Relaxed structures: F-43m CdTe(100) on Fm-3m CaTe(100)

2 cells of CdTe(100) on 2 of CaTe(100), with [001] along [001]; the film is strained by −2.6% and −2.6% in the plane and +3.7% along its normal. The learned potential PET-MAD placed the film on the substrate, for up to three pairs of terminations. DFT then relaxed up to 6 Å on each side of the interface, with the rest of the substrate held and the rest of the film rigid, and the same atoms of each slab alone.

The interface (12 Ca, 14 Cd and 26 Te atoms), relaxed in r2SCAN+rVV10:
52
Lattice="4.497 4.497 0 -4.497 4.497 0 0 0 53.76" pbc="T T F"
Te -4.494 4.496 7.15
Te 0.003 4.496 7.15
Ca -2.244 2.248 7.315
Ca -2.244 6.745 7.315
Te -2.246 2.25 10.408
Ca -4.49 4.5 10.356
Ca 0.007 4.5 10.356
Te -2.246 6.747 10.408
Te 0 0 13.561
Ca -2.248 2.248 13.561
Ca 2.248 2.248 13.561
Te 0 4.497 13.561
Ca 0 0 16.741
Te -2.248 2.248 16.741
Te 2.248 2.248 16.741
Ca 0 4.497 16.741
Ca 2.253 2.301 19.922
Te -4.444 4.496 19.9
Te -0.043 4.496 19.9
Ca 2.253 6.692 19.922
Ca -4.345 4.495 23.03
Ca -0.135 4.496 23.032
Te 2.256 2.368 23.121
Te 2.257 6.623 23.121
Cd 2.259 4.495 25.43
Te -4.144 4.495 26.239
Te -0.332 4.496 26.241
Cd 0.016 2.247 27.912
Cd 0.016 6.744 27.913
Te -2.232 2.233 29.606
Te -2.233 6.757 29.606
Cd -2.233 4.494 31.285
Cd 2.264 4.494 31.285
Te -4.481 4.494 32.977
Te 0.016 4.494 32.977
Cd 0.016 2.246 34.669
Cd 0.016 6.743 34.669
Te -2.233 2.246 36.361
Te -2.233 6.743 36.361
Cd -2.233 4.494 38.053
Cd 2.264 4.494 38.053
Te -4.481 4.494 39.745
Te 0.016 4.494 39.745
Cd 0.016 2.246 41.437
Cd 0.016 6.743 41.437
Te -2.221 2.244 43.124
Te -2.246 6.74 43.124
Cd -2.234 4.492 44.826
Cd 2.272 4.492 44.828
Cd 0.01 2.248 46.624
Te 0.018 4.868 46.559
Te 0.02 8.622 46.569

The strained slab of F-43m CdTe(100) alone (14 Cd and 14 Te atoms), relaxed in r2SCAN+rVV10:
28
Lattice="4.497 4.497 0 -4.497 4.497 0 0 0 33.6" pbc="T T F"
Cd 2.267 4.489 6.537
Te -4.107 4.495 6.603
Te -0.352 4.497 6.605
Cd 0.021 2.249 8.335
Cd 0.02 6.746 8.339
Te -2.228 2.23 10.042
Te -2.23 6.755 10.042
Cd -2.227 4.492 11.724
Cd 2.27 4.492 11.724
Te -4.476 4.492 13.416
Te 0.021 4.492 13.416
Cd 0.021 2.244 15.108
Cd 0.021 6.741 15.108
Te -2.227 2.244 16.8
Te -2.227 6.741 16.8
Cd -2.227 4.492 18.492
Cd 2.27 4.492 18.492
Te -4.476 4.492 20.184
Te 0.021 4.492 20.184
Cd 0.021 2.244 21.876
Cd 0.021 6.741 21.876
Te -2.215 2.242 23.562
Te -2.241 6.738 23.562
Cd -2.228 4.49 25.264
Cd 2.277 4.49 25.266
Te 0.023 4.866 26.997
Te 0.025 8.62 27.008
Cd 0.016 2.246 27.063

The interface (12 Ca, 14 Cd and 26 Te atoms), relaxed in r2SCAN+rVV10:
52
Lattice="4.497 4.497 0 -4.497 4.497 0 0 0 57.6" pbc="T T F"
Te -4.494 4.496 7.236
Te 0.003 4.496 7.236
Ca -2.244 2.248 7.4
Ca -2.244 6.745 7.4
Ca -4.49 4.5 10.441
Ca 0.007 4.5 10.441
Te -2.246 2.25 10.493
Te -2.246 6.747 10.493
Te 0 0 13.646
Ca -2.248 2.248 13.646
Ca 2.248 2.248 13.646
Te 0 4.497 13.646
Ca 0 0 16.826
Te -2.248 2.248 16.826
Te 2.248 2.248 16.826
Ca 0 4.497 16.826
Ca -2.239 2.251 20.032
Te -4.49 4.497 19.991
Te 0.012 4.497 19.975
Ca -2.239 6.744 20.033
Ca -4.465 4.498 23.132
Ca 0.026 4.497 23.054
Te -2.234 2.263 23.245
Te -2.233 6.733 23.247
Te 3.376 4.501 26.208
Cd -0.217 1.706 28.099
Cd -0.22 7.301 28.105
Te 1.953 2.233 29.739
Te 1.958 6.784 29.735
Cd 1.787 4.51 31.408
Cd -2.678 4.507 31.452
Te -0.434 4.508 33.112
Te 4.063 4.508 33.112
Cd -0.434 2.259 34.804
Cd -0.434 6.756 34.804
Te 1.815 2.259 36.496
Te 1.815 6.756 36.496
Cd -2.682 4.508 38.188
Cd 1.815 4.508 38.188
Te -0.434 4.508 39.88
Te 4.063 4.508 39.88
Cd -0.434 2.259 41.572
Cd -0.434 6.756 41.572
Te 1.815 2.259 43.264
Te 1.815 6.756 43.264
Cd -2.674 4.484 44.952
Cd 1.817 4.53 44.95
Te -0.43 4.507 46.659
Te 4.066 4.519 46.652
Cd -0.997 6.767 48.247
Cd 0.137 2.262 48.259
Te 1.822 2.236 50.34

The strained slab of F-43m CdTe(100) alone (14 Cd and 14 Te atoms), relaxed in r2SCAN+rVV10:
28
Lattice="4.497 4.497 0 -4.497 4.497 0 0 0 38.4" pbc="T T F"
Te 4.064 4.5 7.044
Cd -0.377 1.681 9.123
Cd -0.383 7.325 9.129
Te 1.861 2.256 10.74
Te 1.865 6.756 10.734
Cd -2.625 4.504 12.438
Cd 1.835 4.51 12.435
Te -0.394 4.504 14.122
Te 4.103 4.504 14.122
Cd -0.394 2.255 15.814
Cd -0.394 6.752 15.814
Te 1.855 2.255 17.506
Te 1.855 6.752 17.506
Cd -2.642 4.504 19.198
Cd 1.855 4.504 19.198
Te -0.394 4.504 20.89
Te 4.103 4.504 20.89
Cd -0.394 2.255 22.582
Cd -0.394 6.752 22.582
Te 1.855 2.255 24.274
Te 1.855 6.752 24.274
Cd -2.634 4.48 25.962
Cd 1.856 4.526 25.961
Te -0.39 4.503 27.669
Te 4.106 4.516 27.662
Cd 0.176 2.258 29.27
Cd -0.957 6.763 29.257
Te 1.862 2.232 31.35
